Relaxed structures: amorphous Ta53Ti22Nb6Te19 oxide

A learned potential made each cell by melting and quenching, and DFT then relaxed it at 0 K.

A cell of the glass, with its volume free (Nb2O71Ta16Te6Ti7), relaxed in r2SCAN+rVV10:
102
Lattice="11.0756 0 0 0 11.0756 0 0 0 11.0756" pbc="T T T"
O 2.438 3.644 0.114
O 1.959 10.444 0.097
O 3.096 7.827 0.33
Ti 9.607 9.239 0.406
Ti 4.186 3.259 0.479
O 7.201 3.248 0.639
O 4.422 10.108 0.788
Nb 1.385 7.292 0.932
O 10.88 8.159 1.328
O 10.378 10.785 1.347
O 8.314 8.538 1.352
O 6.659 0.567 1.462
O 7.948 5.852 1.469
Ta 10.992 1.416 1.626
O 1.856 1.345 1.652
O 9.346 2.424 1.716
O 0.324 3.859 1.723
Ta 2.917 10.863 1.866
Ta 7.625 2.005 2.174
O 4.591 3.967 2.185
O 1.863 6.082 2.343
O 2.148 9.229 2.497
O 4.364 0.999 2.563
Nb 7.6 7.276 2.612
Te 1.792 4.219 2.89
O 5.645 6.937 2.853
O 6.597 9.104 3.136
O 8.537 0.59 3.373
O 6.88 3.132 3.45
O 0.03 1.714 3.584
O 2.515 0.19 3.932
Te 5.332 4.33 3.884
O 8.987 8.512 3.923
O 7.84 6.199 4.13
Ti 4.399 0.687 4.316
Ta 5.157 8.086 4.338
O 4.319 9.817 4.295
Ta 7.612 10.268 4.286
O 0.82 4.829 4.385
O 3.352 5.098 4.406
O 3.203 7.704 4.445
Ti 2.174 9.471 4.476
O 6.237 0.385 4.666
O 0.252 10.103 4.689
O 4.61 2.76 4.795
O 0.761 7.698 4.908
Ta 10.372 0.843 5.089
Ta 2.084 6.249 5.305
Te 9.017 5.284 5.373
Ta 10.202 8.633 5.423
O 6.674 8.935 5.583
O 8.933 2.075 5.742
O 5.334 6.769 5.654
O 9.08 10.35 5.656
O 7.417 4.49 6.026
O 9.311 6.986 6.178
O 2.508 9.672 6.279
O 3.999 0.85 6.36
O 0.414 1.215 6.389
O 2.494 3.489 6.665
O 0.796 5.625 6.735
Ta 4.22 2.807 6.847
O 3.062 6.633 6.891
Te 0.542 3.758 6.995
O 6.249 2.358 7.24
Ta 8.082 2.975 7.212
O 9.506 4.41 7.291
O 4.916 4.573 7.366
Ti 6.66 8.777 7.427
O 10.661 8.768 7.417
Ta 4.855 6.421 7.526
O 4.872 8.962 7.526
Ta 3.435 10.559 7.669
O 6.732 7.058 7.829
O 7.933 10.007 7.974
O 9.15 1.745 8.332
O 1.957 0.334 8.459
O 4.107 2.243 8.613
Te 10.536 7.419 8.785
O 0.823 3.907 8.851
O 2.695 9.063 8.875
Ta 8.724 0.116 9.143
O 7.413 3.609 9.06
O 4.483 6.976 9.323
Ti 5.793 2.589 9.368
O 4.559 10.659 9.367
O 6.864 0.983 9.53
Ti 1.227 10.186 9.626
O 10.416 10.532 9.696
O 9.174 8.053 9.901
O 0.675 8.291 9.963
Ta 4.164 8.691 10.099
O 5.106 4.114 10.307
O 6.087 8.994 10.345
O 9.655 4.435 10.644
Ta 0.54 3.905 10.743
Te 7.825 4.8 10.766
O 8.127 10.52 10.847
O 0.063 2.067 10.872
O 0.846 5.884 10.946
Ta 6.029 10.867 10.891
O 4.935 1.688 10.966

A cell of the glass, with its volume free (Nb2O69Ta16Te6Ti6), relaxed in r2SCAN+rVV10:
99
Lattice="11.2092 0 0 0 11.2092 0 0 0 11.2092" pbc="T T T"
O 1.919 8.689 0.011
O 10.37 1.058 0.196
O 5.811 4.931 0.163
O 4.075 7.343 0.191
Ti 8.027 8.182 0.307
O 1.649 11.191 0.324
Ta 10.127 5.272 0.362
O 8.231 10.033 0.46
O 0.53 6.222 0.562
Ti 2.346 6.443 0.628
Ti 6.723 3.416 0.673
O 5.136 2.562 0.84
Ta 5.63 6.663 0.781
O 9.326 7.056 0.756
O 8.337 4.555 0.98
O 3.023 4.767 0.962
O 10.733 9.61 0.994
Ta 3.349 2.946 1.421
Te 1.366 9.745 1.51
O 1.44 2.541 1.635
O 6.858 7.935 1.636
O 7.772 2.19 1.886
O 3.526 1.058 2.235
O 10.412 4.468 2.179
O 2.452 7.12 2.439
O 6.198 0.013 2.488
O 3.646 9.374 2.547
O 4.993 6.306 2.629
Ta 8.753 3.817 2.783
O 6.723 4.277 2.821
O 8.895 10.752 3.06
Nb 4.459 10.989 3.095
O 3.964 3.618 3.222
Ta 7.613 0.974 3.469
Te 9.439 9.003 3.564
O 1.176 0.121 3.656
Ta 3.709 7.708 3.749
Ti 5.323 4.81 3.836
O 9.004 2.288 4.01
O 1.809 4.71 4.337
O 8.864 5.022 4.282
O 7.928 8.415 4.429
O 5.246 8.908 4.449
O 6.285 1.949 4.511
O 10.961 6.928 4.609
O 4.205 0.317 4.857
O 4.495 6.326 4.929
Te 2.778 3.194 5.077
O 2.521 8.082 5.133
O 10.217 9.891 5.092
O 7.2 10.985 5.103
Ta 0.432 11.171 5.263
O 6.578 4.965 5.398
Ta 0.466 5.536 5.434
O 4.357 3.999 5.688
Ta 6.622 9.166 5.768
Te 8.41 4.254 5.952
Ta 5.635 0.92 6.088
O 10.502 4.127 6.055
O 0.142 1.548 6.231
O 1.496 10.173 6.379
O 1.806 3.638 6.719
Nb 5.321 5.853 6.702
O 6.028 7.546 6.738
Ti 1.563 8.335 6.829
O 8.825 5.85 6.894
O 1.383 6.329 6.887
O 5.678 10.396 6.917
O 8.167 8.949 7.041
O 4.172 1.61 7.177
O 6.951 1.868 7.155
O 10.929 8.237 7.327
O 3.771 6.084 7.626
Ta -0.001 2.86 7.713
Te 9.745 9.618 7.793
O 9.358 2.656 8.148
O 6.587 5.229 8.169
Ta 2.302 5.069 8.419
O 2.296 8.659 8.407
O 0.437 4.507 8.536
Te 8.035 6.426 8.64
O 3.448 3.621 8.832
Ta 7.708 1.843 8.899
Ta 3.921 1.732 9.087
O 0.816 1.87 9.086
O 3.117 0.013 9.256
O 8.582 0.298 9.392
O 5.707 1.486 9.418
O 9.266 8.947 9.533
O 0.158 10.317 9.497
O 9.174 5.413 9.742
Ti 1.919 9.914 9.717
O 2.289 6.058 9.917
O 7.58 3.002 10.317
O 6.869 7.221 10.428
O 2.824 2.212 10.8
Ta 9.776 10.581 10.798
O 11.053 3.644 10.933
Ta 0.794 2.043 11.132

A cell of the glass, with its volume free (Nb2O69Ta16Te5Ti7), relaxed in r2SCAN+rVV10:
99
Lattice="11.2177 0 0 0 11.2177 0 0 0 11.2177" pbc="T T T"
Ta 7.776 4.655 0.107
Ta 8.145 1.052 0.321
Nb 0 3.443 0.304
O 1.974 10.244 0.274
O 10.477 10.609 0.435
O 1.091 1.767 0.495
O 5.872 4.783 0.549
O 9.696 4.701 0.606
O 1.995 7.543 0.717
Te 3.289 8.986 0.76
O 6.374 1.209 0.871
Ta 4.163 4.198 1.001
O 3.573 2.291 1.146
O 7.987 6.502 1.084
O 4.08 11.138 1.065
O 1.148 4.493 1.297
Ta 7.169 8.119 1.426
O 8.596 9.235 1.774
O 10.215 2.716 1.999
O 3.4 5.542 1.979
Ti 1.599 6.313 1.986
O 10.928 6.548 2.027
O 8.596 0.536 2.138
Ta 4.948 1.191 2.273
O 7.853 4.279 2.291
Ta 10.297 10.401 2.305
O 5.079 3.31 2.629
Nb 9.455 5.653 2.633
O 5.864 7.871 2.745
O 0.466 9.233 2.699
O 5.932 10.565 2.921
O 11.194 0.647 3.084
O 6.681 1.654 3.442
Ti 6.704 3.488 3.436
Te 11.029 2.527 3.642
O 3.328 9.172 3.587
O 3.848 0.94 3.748
O 1.801 7.007 3.673
O 8.635 7.067 3.656
O 10.182 4.557 3.87
Ta 7.573 11.11 3.887
Ta 5.071 9.013 4.121
O 9.299 10.191 4.081
Ta 1.262 8.74 4.438
O 9.486 2.052 4.754
O 7.111 9.323 4.82
O 6.581 4.384 4.952
Ti 8.903 8.33 4.956
O 1.573 10.579 4.961
O 10.784 8.341 5.103
Ti 3.072 0.256 5.344
O 4.863 7.581 5.377
O 2.099 1.87 5.464
O 4.878 10.456 5.463
O 7.425 0.563 5.601
Te 2.93 3.514 5.821
O 2.274 8.414 6.111
O 4.994 2.551 6.249
O 1.234 4.35 6.186
Te 3.319 6.858 6.22
O 8.636 7.489 6.478
Te 9.328 1.72 6.714
O 4.594 5.103 6.843
Ti 6.32 10.546 6.799
Ta 6.333 4.048 6.852
O 7.937 2.942 7.01
O 3.429 0.47 7.193
O 10.68 2.803 7.361
O 7.202 5.602 7.408
O 8.096 10.039 7.362
O 3.011 3.184 7.754
O 5.512 9.28 7.841
Ti 0.47 4.427 7.925
O 10.284 5.567 7.859
O 6.123 0.708 7.954
O 3.906 7.177 7.994
Ta 4.5 1.71 8.066
Ta 8.71 6.592 8.204
O 2.068 5.453 8.403
O 5.433 3.56 8.603
Ta 3.892 5.066 8.758
O 10.228 10.845 8.881
O 7.366 8.01 9.036
O 9.8 8.064 8.981
Ta 8.761 9.64 9.015
Ta 5.381 8.058 9.298
O 1.564 0.622 9.57
O 8.157 5.482 9.73
O 5.195 6.201 9.684
O 0.379 3.82 9.75
O 4.046 1.385 9.882
O 3.829 8.859 10.157
Ti 11.123 0.438 10.26
O 7.93 10.781 10.385
O 3.449 4.273 10.474
O 9.901 1.78 10.702
O 7.747 2.858 10.883
Ta 2.712 0.873 11.127
O 6.154 8.527 11.155

A cell of the glass, with its volume free (NbO71Ta17Te6Ti7), relaxed in r2SCAN+rVV10:
102
Lattice="11.0862 0 0 0 11.0862 0 0 0 11.0862" pbc="T T T"
O 3.99 7.56 0.155
O 1.633 1.764 0.282
Ta 7.627 4.026 0.253
O 1.273 8.503 0.277
O 6.55 8.604 0.316
O 4.164 1.804 0.514
Te 10.827 2.051 0.487
O 8.183 2.304 0.781
O 5.987 3.852 1.178
Ta 5.542 7.274 1.163
O 8.643 5.071 1.349
O 3.077 9.768 1.255
O 8.466 10.393 1.257
Ti 7.445 0.722 1.664
O 5.739 0.066 2.003
Ta 2.606 2.245 1.978
O 0.883 3.307 2.093
Ti 1.677 8.922 2.308
O 4.064 5.9 2.413
O 6.497 6.121 2.402
O 3.815 3.482 2.559
O 1.608 7.081 2.575
O 5.151 8.47 2.569
O 8.86 7.785 2.7
O 3.123 0.668 2.815
Ta 4.374 10.218 2.834
O 0.067 9.663 2.868
Ta 5.58 4.39 3.005
Ti 8.483 5.94 3.131
O 7.98 1.02 3.327
O 10.121 5.365 3.601
O 5.999 2.634 3.737
O 7.523 4.402 3.719
O 2.768 9.159 3.683
O 9.725 2.801 3.768
Ti 0.069 3.809 3.761
Te 2.93 6.512 3.82
Ta 9.753 8.906 3.869
O 1.867 2.341 4.088
Ti 7.814 2.606 4.253
O 1.737 5.119 4.466
O 4.948 10.623 4.578
O 4.766 4.883 4.793
O 7.565 6.789 4.783
Te 3.514 2.263 5.034
O 8.823 10.093 4.966
O 10.454 7.81 5.178
O 0.269 3.506 5.719
O 8.06 2.783 6.096
O 6.824 0.52 6.232
O 3.364 0.818 6.239
O 4.867 7.036 6.288
Ta 6.772 7.323 6.35
O 6.432 9.263 6.305
O 3.076 3.543 6.417
Ti 1.501 4.688 6.429
Ta 4.935 10.726 6.469
Te 10.204 1.904 6.565
Ta 4.752 5.007 6.737
O 2.892 5.929 6.745
O 5.584 3.182 6.799
O 1.299 8.174 6.773
O 8.541 8.144 6.919
Ta 8.177 10.188 6.868
O 3.886 9.386 7.12
Ta 10.504 7.669 7.185
Ti 2.975 7.789 7.242
O 6.657 5.505 7.261
O 0.224 5.808 7.264
O 10.158 9.832 7.329
O 0.461 0.991 7.593
Ta 6.857 2.057 7.571
O 8.765 0.933 7.684
O 9.984 3.26 7.865
O 5.427 0.708 8.095
O 9.304 6.269 8.213
O 6.371 7.644 8.446
O 1.425 4.07 8.471
O 4.228 4.82 8.65
O 7.633 9.98 8.692
Ta 11.069 10.689 8.904
Ta 10.433 4.753 8.965
O 2.873 7.786 9.01
O 11.063 8.255 8.988
O 3.608 2.23 9.075
Ta 7.487 6.439 9.211
O 6.524 2.532 9.419
O 1.672 10.279 9.484
Te 2.934 3.866 9.637
O 8.457 4.581 9.63
O 10.523 1.1 9.955
Nb 5.01 1.127 10.119
O 4.265 10.438 10.059
O 0.098 6.05 10.196
O 8.505 7.747 10.158
O 9.851 9.837 10.31
Ta 2.985 9.074 10.442
O 10.716 3.627 10.595
Ta 7.859 9.742 10.582
O 6.729 0.264 10.73
O 6.501 5.885 10.752
Te 10.606 7.785 10.813
